Relaxed structures: Cmcm YGe(111) on P42/mnm MgTa2O6(101)

3 cells of YGe(111) on 2 of MgTa2O6(101), with [3-1-2] along [010]; the film is strained by +2.0% and −1.5% in the plane and +0.1% along its normal. The learned potential PET-MAD placed the film on the substrate, for up to three pairs of terminations. DFT then relaxed up to 6 Å on each side of the interface, with the rest of the substrate held and the rest of the film rigid, and the same atoms of each slab alone.

The interface (30 Ge, 20 Mg, 120 O, 40 Ta and 30 Y atoms), relaxed in r2SCAN+rVV10:
240
Lattice="-9.4115 0 0 -4.7057 -10.3119 0 0 0 48" pbc="T T F"
O -5.237 -0.033 6.713
O -0.531 -0.033 6.713
O -8.119 -6.923 6.896
O -3.413 -6.923 6.896
Mg -9.259 -8.509 7.124
Mg -4.553 -8.509 7.124
O -10.234 -2.702 8.059
O -5.528 -2.702 8.059
O -10.769 -7.914 8.281
O -6.064 -7.914 8.281
Ta -11.974 -6.155 8.335
Ta -7.268 -6.155 8.335
O -8.043 -4.457 8.337
O -3.337 -4.457 8.337
Ta -9.578 -0.923 8.26
Ta -4.872 -0.923 8.26
O -12.983 -9.677 8.459
O -8.277 -9.677 8.459
O -10.345 -5.424 9.26
O -5.639 -5.424 9.26
Ta -9.393 -3.682 9.533
Ta -4.688 -3.682 9.533
O -6.067 -0.295 9.547
O -1.362 -0.295 9.547
O -8.409 -1.957 9.619
O -3.704 -1.957 9.619
Ta -11.722 -8.868 9.674
Ta -7.016 -8.868 9.674
O -8.044 -7.132 9.759
O -3.338 -7.132 9.759
O -10.778 -3.175 10.898
O -6.072 -3.175 10.898
O -10.363 -8.262 10.962
O -5.658 -8.262 10.962
Mg -9.456 -6.378 11.037
Mg -4.751 -6.378 11.037
Mg -7.094 -1.321 11.034
Mg -2.388 -1.321 11.034
O -8.437 -4.566 11.09
O -3.731 -4.566 11.09
O -12.705 -9.738 11.165
O -7.999 -9.738 11.165
O -10.875 -5.776 12.318
O -6.169 -5.776 12.318
O -5.604 -0.621 12.325
O -0.899 -0.621 12.325
Ta -9.412 -9.155 12.413
Ta -4.706 -9.155 12.413
Ta -7.059 -3.999 12.413
Ta -2.353 -3.999 12.413
O -8.461 -7.436 12.599
O -3.756 -7.436 12.599
O -8.009 -2.28 12.599
O -3.303 -2.28 12.599
O -10.814 -8.457 13.632
O -6.109 -8.457 13.632
O -10.362 -3.301 13.632
O -5.656 -3.301 13.632
Ta -11.764 -6.738 13.818
Ta -7.059 -6.738 13.818
Ta -9.412 -1.582 13.818
Ta -4.706 -1.582 13.818
O -13.22 -10.115 13.914
O -8.515 -10.115 13.914
O -7.955 -4.959 13.914
O -3.25 -4.959 13.914
O -10.362 -6.156 15.096
O -5.656 -6.156 15.096
O -6.109 -1 15.096
O -1.403 -1 15.096
Mg -11.764 -9.451 15.209
Mg -7.059 -9.451 15.209
Mg -9.412 -4.295 15.209
Mg -4.706 -4.295 15.209
O -12.714 -7.59 15.323
O -8.009 -7.59 15.323
O -8.461 -2.434 15.323
O -3.756 -2.434 15.323
O -10.308 -8.786 16.505
O -5.603 -8.786 16.505
O -10.868 -3.63 16.505
O -6.162 -3.63 16.505
Ta -9.411 -7.008 16.601
Ta -4.706 -7.008 16.601
Ta -7.059 -1.852 16.601
Ta -2.353 -1.852 16.601
O -8.461 -5.289 16.787
O -3.756 -5.289 16.787
O -8.009 -0.133 16.787
O -3.303 -0.133 16.787
O -10.814 -6.31 17.819
O -6.109 -6.31 17.819
O -5.656 -1.154 17.819
O -0.95 -1.154 17.819
Ta -9.412 -9.746 18.005
Ta -4.706 -9.746 18.005
Ta -7.059 -4.59 18.005
Ta -2.353 -4.59 18.005
O -8.515 -7.968 18.101
O -3.809 -7.968 18.101
O -7.955 -2.812 18.101
O -3.25 -2.812 18.101
O -10.814 -9.164 19.283
O -6.108 -9.164 19.283
O -10.362 -4.008 19.283
O -5.656 -4.008 19.283
Mg -11.764 -7.303 19.396
Mg -7.059 -7.303 19.396
Mg -9.411 -2.147 19.396
Mg -4.706 -2.147 19.396
O -8.009 -5.442 19.51
O -3.303 -5.442 19.51
O -8.461 -0.286 19.51
O -3.756 -0.286 19.51
O -10.308 -6.639 20.692
O -5.603 -6.639 20.692
O -6.162 -1.483 20.692
O -1.456 -1.483 20.692
Ta -11.764 -10.016 20.788
Ta -7.059 -10.016 20.788
Ta -9.412 -4.86 20.788
Ta -4.706 -4.86 20.788
O -12.714 -8.297 20.974
O -8.009 -8.297 20.974
O -8.461 -3.141 20.974
O -3.756 -3.141 20.974
O -10.362 -9.318 22.006
O -5.656 -9.318 22.006
O -10.814 -4.162 22.006
O -6.109 -4.162 22.006
Ta -9.432 -7.608 22.184
Ta -4.678 -7.617 22.24
Ta -7.039 -2.443 22.157
Ta -2.356 -2.44 22.199
O -8.523 -5.838 22.268
O -3.824 -5.819 22.318
O -7.955 -0.674 22.278
O -3.248 -0.653 22.299
O -10.759 -7.024 23.531
Mg -7.135 -5.204 23.503
O -0.966 -1.853 23.503
O -5.679 -1.8 23.455
Mg -9.395 -10.285 23.622
O -6.093 -7.035 23.584
Mg -11.767 -5.172 23.616
O -8.041 -3.337 23.636
O -3.365 -3.281 23.614
Mg -9.394 -0.01 23.592
O -13.079 -8.451 23.655
O -8.45 -8.478 23.701
O -5.779 -4.449 24.739
Ta -9.406 -2.878 24.905
O -6.117 -9.645 24.963
O -10.517 -4.374 25.018
Ta -4.703 -2.602 24.957
O -10.727 -9.697 25.132
Ta -11.656 -7.931 25.084
Ta -7.181 -7.824 25.055
O -8.119 -6.17 25.182
O -3.28 -6.232 25.247
O -8.452 -1.029 25.171
O -3.645 -1.057 25.275
Ta -4.928 -5.541 25.98
O -3.821 -3.825 26.139
O -6.02 -1.943 26.229
O -12.802 -8.89 26.269
O -5.785 -7.205 26.294
O -1.176 -1.915 26.31
O -10.386 -7.262 26.442
O -8.441 -3.757 26.379
Ta -7.279 -0.326 26.448
Ta -2.161 -0.233 26.422
O -8.045 -8.923 26.528
Ta -9.276 -5.582 26.795
Mg -2.213 -3.405 26.963
Mg -6.96 -3.266 27.491
O -5.643 -4.806 27.552
O -10.731 -4.846 27.736
O -5.853 -9.953 27.897
O -7.787 -1.447 27.955
Y -9.511 -8.467 28.202
Ge -7.992 -6.107 28.963
Ge -3.23 -2.326 29.129
Ge -12.235 -9.274 29.228
Y -9.642 -1.249 29.194
Y -5.88 -8.348 29.52
Y -4.975 -4.694 29.566
Y -10.594 -4.84 29.908
Y -6.047 -1.304 29.936
Ge -3.192 -6.976 30.036
Ge -3.34 -0.052 30.11
Ge -7.828 -3.616 30.175
Ge -10.758 -7.167 31.905
Ge -1.311 -0.316 31.853
Y -8.034 -5.996 32.032
Ge -6.031 -3.775 32.045
Y -12.771 -9.384 32.078
Y -3.322 -2.485 32.084
Y -8.973 -9.432 32.71
Y -4.234 -6.033 32.74
Y -8.956 -2.578 32.691
Ge -6.263 -8.19 32.773
Ge -10.961 -4.738 32.887
Ge -6.271 -1.277 32.883
Ge -4.348 -8.468 34.721
Ge -9.054 -5.031 34.721
Ge -4.348 -1.594 34.721
Y -11.052 -7.202 34.874
Y -6.346 -3.764 34.874
Y -1.64 -0.327 34.874
Y -7.267 -7.276 35.504
Y -2.561 -3.838 35.504
Y -7.267 -0.401 35.504
Ge -9.271 -9.443 35.655
Ge -4.566 -6.006 35.655
Ge -9.271 -2.569 35.655
Ge -7.356 -9.746 37.528
Ge -12.061 -6.309 37.528
Ge -7.356 -2.871 37.528
Y -4.662 -8.468 37.681
Y -9.368 -5.031 37.681
Y -4.662 -1.593 37.681
Y -10.273 -8.542 38.294
Y -5.567 -5.104 38.294
Y -0.861 -1.667 38.294
Ge -7.563 -7.282 38.418
Ge -2.857 -3.845 38.418
Ge -7.563 -0.408 38.418
Y -7.653 -9.789 40.449
Y -2.947 -6.352 40.449
Y -7.653 -2.915 40.449
Ge -5.693 -7.524 40.472
Ge -10.399 -4.087 40.472
Ge -5.693 -0.65 40.472
Y -13.169 -9.815 41.023
Y -8.463 -6.377 41.023
Y -3.757 -2.94 41.023
Ge -10.412 -8.516 41.275
Ge -5.707 -5.079 41.275
Ge -1.001 -1.642 41.275

The strained slab of Cmcm YGe(111) alone (30 Ge and 30 Y atoms), relaxed in r2SCAN+rVV10:
60
Lattice="-9.4115 0 0 -4.7057 -10.3119 0 0 0 25.6" pbc="T T F"
Ge -12.71 -9.429 6.702
Ge -8.005 -5.991 6.702
Ge -3.299 -2.554 6.702
Y -9.958 -8.159 6.97
Y -5.252 -4.722 6.97
Y -9.958 -1.284 6.97
Ge -3.304 -6.997 7.473
Ge -8.01 -3.56 7.472
Ge -3.304 -0.122 7.472
Y -6.061 -8.19 7.552
Y -10.767 -4.753 7.551
Y -6.061 -1.316 7.552
Ge -10.817 -7.262 9.579
Ge -6.111 -3.825 9.579
Ge -1.405 -0.388 9.579
Y -12.826 -9.423 9.678
Y -8.12 -5.986 9.678
Y -3.414 -2.548 9.678
Y -9.018 -9.501 10.287
Y -4.313 -6.064 10.287
Y -9.018 -2.627 10.287
Ge -6.327 -8.213 10.462
Ge -11.033 -4.776 10.462
Ge -6.327 -1.339 10.462
Ge -4.418 -8.507 12.332
Ge -9.124 -5.069 12.332
Ge -4.418 -1.632 12.332
Y -11.122 -7.24 12.485
Y -6.416 -3.802 12.485
Y -1.71 -0.365 12.485
Y -7.337 -7.314 13.115
Y -2.631 -3.877 13.115
Y -7.337 -0.439 13.115
Ge -9.342 -9.481 13.266
Ge -4.636 -6.044 13.266
Ge -9.342 -2.607 13.266
Ge -7.426 -9.784 15.14
Ge -12.131 -6.347 15.14
Ge -7.426 -2.91 15.14
Y -4.732 -8.506 15.292
Y -9.438 -5.069 15.292
Y -4.732 -1.632 15.292
Y -10.343 -8.58 15.906
Y -5.637 -5.143 15.906
Y -0.931 -1.705 15.906
Ge -7.633 -7.321 16.029
Ge -2.927 -3.883 16.029
Ge -7.633 -0.446 16.029
Y -7.723 -9.827 18.06
Ge -5.763 -7.563 18.084
Y -3.017 -6.39 18.06
Ge -10.469 -4.125 18.084
Y -7.723 -2.953 18.06
Ge -5.763 -0.688 18.084
Y -13.239 -9.853 18.634
Y -8.533 -6.416 18.634
Y -3.827 -2.978 18.634
Ge -10.483 -8.555 18.886
Ge -5.777 -5.117 18.886
Ge -1.071 -1.68 18.886
